Relaxed structures: MgYCuP2

In MgYCuP2, every Y atom was replaced by Sc, La or Lu. Each began in the structure of MgYCuP2, and the atoms and the lattice relaxed within its symmetry.

MgScCuP2 (P3m1), relaxed in PBEsol (doubtful: two programs disagree under PBEsol):
{"group": "P3m1", "cell": {"a": 3.875, "c": 6.581}, "sites": [["Cu", "1c", "2/3", "1/3", 0.6971], ["Mg", "1b", "1/3", "2/3", 0.3981], ["P", "1b", "1/3", "2/3", 0.7777], ["P", "1c", "2/3", "1/3", 0.2295], ["Sc", "1a", 0, 0, 0.001]]}

MgLuCuP2 (P3m1), relaxed in PBEsol:
{"group": "P3m1", "cell": {"a": 3.941, "c": 6.629}, "sites": [["Cu", "1c", "2/3", "1/3", 0.6842], ["Lu", "1a", 0, 0, 0.0009], ["Mg", "1b", "1/3", "2/3", 0.3996], ["P", "1b", "1/3", "2/3", 0.7732], ["P", "1c", "2/3", "1/3", 0.2454]]}

MgLaCuP2 (P3m1), held on the lattice of MgYCuP2, relaxed in r2SCAN:
{"group": "P3m1", "cell": {"a": 4.023, "c": 6.748}, "sites": [["Cu", "1c", "2/3", "1/3", 0.6558], ["La", "1a", 0, 0, 0.0025], ["Mg", "1b", "1/3", "2/3", 0.4036], ["P", "1b", "1/3", "2/3", 0.7604], ["P", "1c", "2/3", "1/3", 0.2811]]}

MgLaCuP2 (P3m1), held on the lattice of MgYCuP2, relaxed in PBEsol:
{"group": "P3m1", "cell": {"a": 3.991, "c": 6.662}, "sites": [["Cu", "1c", "2/3", "1/3", 0.6575], ["La", "1a", 0, 0, 0.0028], ["Mg", "1b", "1/3", "2/3", 0.4021], ["P", "1b", "1/3", "2/3", 0.7623], ["P", "1c", "2/3", "1/3", 0.2786]]}
